Relaxed point defects in Zr3NiAs2 (Pnma)

Each is one defect in a periodic cell, named by the atoms that it adds and removes. Nearby atoms may have rearranged, and its site needn't be the most stable one. Unless it was free, the lattice is the bulk crystal's, which may come from another functional.

One interstitial O atom (As24Ni12OZr36), relaxed in r2SCAN with the lattice free:
73
Lattice="-0.111 0 10.6281 10.8005 0 -0.1132 0 11.3217 0" pbc="T T T"
Zr 4.119 0.929 0.622
Zr 4.139 4.714 0.635
Zr 4.139 8.466 0.635
Zr 0.57 0.929 1.213
Zr 0.543 4.703 1.236
Zr 0.543 8.477 1.236
Ni 6.732 0.929 1.274
Ni 6.925 4.694 1.475
Ni 6.925 8.485 1.475
Zr 8.597 2.746 1.877
Zr 8.622 6.59 1.86
Zr 8.597 10.434 1.877
As 5.58 2.841 1.982
As 5.637 6.59 1.995
As 5.58 10.339 1.982
O 7.95 0.929 2.908
Zr 3.013 2.82 3.032
Zr 3.023 6.59 3.013
Zr 3.013 10.36 3.032
As 0.178 2.813 3.257
As 0.181 6.59 3.271
As 0.178 10.366 3.257
Ni 1.265 0.929 3.988
Zr 5.867 0.929 4.031
Ni 1.271 4.703 3.987
Zr 5.843 4.676 4.016
Ni 1.271 8.477 3.987
Zr 5.843 8.503 4.016
Zr 9.362 0.929 4.513
Zr 9.309 4.688 4.453
Zr 9.309 8.492 4.453
As 3.229 0.929 5.252
As 3.241 4.705 5.251
As 3.241 8.474 5.251
As 7.285 6.59 5.374
As 7.266 2.844 5.461
As 7.266 10.336 5.461
Zr 1.19 2.821 5.941
Zr 1.192 6.59 5.943
Zr 1.19 10.359 5.941
Ni 9.333 6.59 6.415
Ni 9.342 2.82 6.456
Ni 9.342 10.36 6.456
Zr 4.708 2.813 6.58
Zr 4.729 6.59 6.576
Zr 4.708 10.366 6.58
As 10.461 0.929 7.171
As 10.448 4.713 7.152
As 10.448 8.466 7.153
Zr 7.64 0.929 7.547
Zr 7.627 4.724 7.549
Zr 7.627 8.455 7.549
Zr 2.205 0.929 8.351
Zr 2.192 4.696 8.365
Zr 2.192 8.483 8.365
As 5.06 0.929 8.574
As 5.048 4.706 8.584
As 5.048 8.473 8.584
Zr 10.192 2.833 9.172
Ni 3.88 6.59 9.246
Zr 10.179 6.59 9.178
Zr 10.192 10.347 9.172
Ni 3.903 2.811 9.27
Ni 3.903 10.369 9.27
Zr 6.576 2.827 9.93
Zr 6.56 6.59 9.939
Zr 6.576 10.352 9.93
As 8.646 0.929 10.349
As 8.611 4.702 10.414
As 8.611 8.478 10.414
As 1.973 2.826 10.58
As 1.973 6.59 10.593
As 1.973 10.353 10.58

One interstitial C atom (As24CNi12Zr36), relaxed in r2SCAN with the lattice free:
73
Lattice="0.1191 0 10.6586 10.7941 0 0.1215 0 11.3318 0" pbc="T T T"
As 8.707 0.958 0.126
As 8.708 4.737 0.111
As 8.708 8.51 0.111
Zr 3.998 0.958 0.748
Zr 3.966 4.733 0.779
Zr 3.966 8.514 0.779
Zr 0.627 0.958 1.238
Zr 0.509 4.707 1.226
Zr 0.509 8.54 1.226
Ni 6.728 0.958 1.369
Ni 6.733 4.738 1.357
Ni 6.733 8.509 1.357
As 5.655 2.849 2.095
As 5.647 6.624 2.086
As 5.655 10.398 2.095
Zr 8.487 2.863 2.333
Zr 8.487 10.384 2.333
C 2.601 0.958 2.36
Zr 8.49 6.624 2.35
As 0.25 2.873 3.289
As 0.311 6.624 3.253
As 0.25 10.374 3.289
Zr 3.311 2.761 3.396
Zr 3.295 6.624 3.394
Zr 3.311 10.486 3.396
Ni 1.595 4.724 3.77
Ni 1.595 8.523 3.77
Ni 1.427 0.958 3.922
Zr 6.019 4.745 4.127
Zr 6.019 8.502 4.127
Zr 6.07 0.958 4.156
Zr 9.576 0.958 4.747
Zr 9.599 4.752 4.738
Zr 9.599 8.495 4.738
As 7.548 2.863 5.418
As 7.553 6.624 5.402
As 7.548 10.384 5.418
As 3.38 4.732 5.472
As 3.38 8.515 5.472
As 3.411 0.958 5.554
Zr 1.333 6.624 5.936
Zr 1.343 2.852 5.95
Zr 1.343 10.395 5.95
Ni 9.471 2.841 6.741
Zr 4.969 2.858 6.721
Zr 4.958 6.624 6.708
Zr 4.969 10.389 6.721
Ni 9.471 10.406 6.741
Ni 9.447 6.624 6.767
As 10.629 0.958 7.427
As 10.617 4.739 7.419
As 10.617 8.508 7.419
Zr 7.765 0.958 7.63
Zr 7.75 4.724 7.619
Zr 7.75 8.523 7.619
Zr 2.4 4.765 8.327
Zr 2.4 8.482 8.327
Zr 2.409 0.958 8.354
As 5.23 0.958 8.729
As 5.22 4.746 8.738
As 5.22 8.501 8.738
Zr 10.272 2.843 9.414
Ni 4.117 2.857 9.445
Zr 10.291 6.623 9.428
Ni 4.117 10.39 9.445
Zr 10.272 10.404 9.414
Ni 4.111 6.624 9.487
Zr 6.776 2.85 10.061
Zr 6.775 6.623 10.062
Zr 6.776 10.397 10.061
As 2.025 2.9 10.387
As 2.025 10.347 10.387
As 2.049 6.624 10.503

One interstitial Cl atom (As24ClNi12Zr36), relaxed in r2SCAN with the lattice free:
73
Lattice="-0.1287 0 10.6964 10.8635 0 -0.1325 0 11.3115 0" pbc="T T T"
Zr 4.131 4.695 0.636
Zr 4.177 0.911 0.657
Zr 4.177 8.478 0.657
Ni 6.774 4.695 1.147
Zr 0.574 0.912 1.237
Zr 0.593 4.695 1.222
Zr 0.574 8.477 1.237
Ni 6.993 0.948 1.544
Ni 6.993 8.441 1.544
Zr 8.821 2.746 1.704
Zr 8.821 6.643 1.704
Zr 8.723 10.35 1.792
As 5.605 2.801 1.996
As 5.605 6.588 1.996
As 5.687 10.35 2.016
Cl 7.922 4.695 3.003
Zr 3.063 2.791 3.113
Zr 3.063 6.598 3.113
Zr 3.059 10.35 3.051
As 0.218 2.791 3.289
As 0.218 6.599 3.289
As 0.185 10.35 3.298
Ni 1.285 0.907 4.023
Ni 1.318 4.695 3.973
Ni 1.285 8.483 4.023
Zr 5.869 0.956 4.051
Zr 5.869 8.434 4.051
Zr 5.683 4.695 4.173
Zr 9.344 0.936 4.461
Zr 9.344 8.453 4.461
Zr 9.645 4.695 4.665
As 3.251 0.912 5.301
As 3.251 8.477 5.301
As 3.16 4.695 5.392
As 7.303 10.35 5.426
As 7.261 2.775 5.538
As 7.261 6.614 5.538
Zr 1.18 2.781 5.999
Zr 1.18 6.609 5.999
Zr 1.18 10.35 5.983
Ni 9.367 10.35 6.431
Ni 9.369 2.809 6.49
Ni 9.369 6.58 6.49
Zr 4.745 10.35 6.639
Zr 4.698 2.802 6.661
Zr 4.698 6.587 6.661
As 10.486 0.911 7.173
As 10.486 8.479 7.173
As 10.531 4.695 7.258
Zr 7.638 0.892 7.59
Zr 7.668 4.695 7.598
Zr 7.638 8.497 7.59
Zr 2.186 0.93 8.428
Zr 2.232 4.695 8.39
Zr 2.186 8.459 8.428
As 5.08 4.695 8.649
As 5.053 0.916 8.657
As 5.053 8.474 8.657
Zr 10.25 2.775 9.213
Zr 10.25 6.614 9.213
Zr 10.269 10.35 9.199
Ni 3.886 10.35 9.311
Ni 3.924 2.815 9.366
Ni 3.924 6.574 9.366
Zr 6.604 2.776 9.987
Zr 6.604 6.613 9.987
Zr 6.569 10.35 10.023
As 8.643 0.886 10.386
As 8.682 4.695 10.363
As 8.643 8.504 10.386
As 1.974 2.796 10.635
As 1.974 6.593 10.635
As 1.992 10.35 10.656

One interstitial B atom (As24BNi12Zr36), relaxed in r2SCAN with the lattice free:
73
Lattice="-0.0128 0 10.6084 10.7716 0 -0.0133 0 11.3968 0" pbc="T T T"
As 8.739 0.947 0.05
As 8.732 4.741 -0.002
As 8.732 8.55 -0.002
Zr 4.103 4.769 0.623
Zr 4.103 8.522 0.623
Zr 4.089 0.947 0.659
Zr 0.644 0.947 1.289
Ni 6.732 0.947 1.312
Zr 0.562 4.741 1.267
Ni 6.782 4.76 1.284
Ni 6.782 8.531 1.284
Zr 0.562 8.55 1.267
As 5.637 2.887 1.974
As 5.628 6.645 1.992
As 5.637 10.404 1.974
Zr 8.462 2.841 2.228
Zr 8.454 6.645 2.199
Zr 8.462 10.45 2.228
B 2.858 0.947 2.52
Zr 3.048 6.645 3.029
Zr 3.094 3.125 3.061
Zr 3.094 10.166 3.061
As 0.242 2.86 3.302
As 0.208 6.646 3.27
As 0.242 10.431 3.302
Ni 1.496 0.947 3.937
Zr 5.858 0.947 3.985
Zr 5.914 4.754 4.012
Zr 5.914 8.537 4.012
Ni 1.302 4.788 4.06
Ni 1.302 8.503 4.06
Zr 9.501 0.947 4.599
Zr 9.438 4.752 4.621
Zr 9.438 8.539 4.621
As 7.421 2.828 5.272
As 3.301 4.783 5.344
As 7.412 6.645 5.328
As 3.301 8.508 5.344
As 7.421 10.463 5.272
As 3.254 0.947 5.438
Zr 1.268 2.861 5.958
Zr 1.26 6.645 5.981
Zr 1.268 10.43 5.958
Ni 9.374 2.85 6.58
Zr 4.837 2.857 6.563
Zr 4.853 6.645 6.581
Ni 9.383 6.645 6.589
Zr 4.837 10.434 6.563
Ni 9.374 10.441 6.58
As 10.508 0.947 7.285
As 10.5 4.741 7.308
As 10.5 8.55 7.308
Zr 7.661 0.947 7.473
Zr 7.678 4.732 7.517
Zr 7.678 8.559 7.517
Zr 2.291 4.76 8.344
Zr 2.291 8.531 8.344
Zr 2.292 0.947 8.366
As 5.133 0.947 8.576
As 5.137 4.742 8.576
As 5.137 8.549 8.576
Ni 4.007 2.847 9.275
Zr 10.196 2.836 9.302
Ni 4.004 6.645 9.268
Zr 10.208 6.645 9.308
Ni 4.007 10.444 9.275
Zr 10.196 10.455 9.302
Zr 6.683 2.842 9.915
Zr 6.683 6.645 9.909
Zr 6.683 10.449 9.915
As 2.006 2.897 10.465
As 2.006 10.394 10.465
As 2.038 6.645 10.56

One interstitial Fe atom (As24FeNi12Zr36, net moment 1.4 μB), relaxed in r2SCAN with the lattice free:
73
Lattice="-0.1574 0 10.6387 10.8612 0 -0.1625 0 11.3111 0" pbc="T T T"
Zr 4.165 0.912 0.633
Zr 4.165 4.759 0.633
Zr 4.211 8.491 0.656
Zr 0.641 0.914 1.219
Zr 0.641 4.756 1.219
Zr 0.56 8.491 1.238
Ni 7.022 1.022 1.518
Zr 9.077 2.835 1.544
Ni 7.022 4.648 1.518
Ni 7.004 8.491 1.53
Zr 8.712 6.57 1.752
Zr 8.712 10.412 1.752
As 5.519 2.835 1.913
As 5.699 6.58 1.994
As 5.699 10.401 1.994
Zr 3.04 6.633 3.023
Zr 3.04 10.348 3.023
Zr 3.056 2.835 3.08
Fe 7.483 2.835 3.214
As 0.302 2.835 3.295
As 0.165 6.6 3.278
As 0.165 10.381 3.278
Ni 1.3 0.915 3.988
Ni 1.3 4.755 3.988
Ni 1.26 8.491 3.981
Zr 5.829 8.491 4.012
Zr 5.771 0.94 4.051
Zr 5.771 4.73 4.051
Zr 9.309 1.044 4.365
Zr 9.309 4.626 4.365
Zr 9.32 8.491 4.378
As 3.196 0.945 5.328
As 3.196 4.725 5.329
As 3.212 8.491 5.279
As 7.293 6.596 5.366
As 7.293 10.385 5.366
As 7.235 2.835 5.551
Zr 1.151 6.607 5.941
Zr 1.151 10.374 5.941
Zr 1.148 2.835 5.959
Ni 9.354 2.835 6.422
Ni 9.337 6.616 6.394
Ni 9.337 10.366 6.394
Zr 4.687 2.835 6.621
Zr 4.724 6.622 6.6
Zr 4.724 10.359 6.6
As 10.465 0.933 7.091
As 10.465 4.737 7.091
As 10.467 8.491 7.085
Zr 7.623 0.905 7.528
Zr 7.623 4.765 7.528
Zr 7.627 8.491 7.514
Zr 2.177 8.491 8.345
Zr 2.172 0.943 8.367
Zr 2.172 4.727 8.367
As 5.048 0.941 8.608
As 5.048 4.729 8.608
As 5.049 8.491 8.603
Zr 10.239 2.835 9.096
Zr 10.235 6.633 9.116
Zr 10.235 10.349 9.116
Ni 3.895 2.835 9.265
Ni 3.874 6.612 9.256
Ni 3.874 10.369 9.256
Zr 6.565 6.611 9.946
Zr 6.565 10.37 9.946
Zr 6.572 2.835 9.959
As 8.626 0.919 10.271
As 8.626 4.751 10.271
As 8.631 8.491 10.357
As 1.972 2.835 10.568
As 1.975 6.639 10.593
As 1.975 10.342 10.593
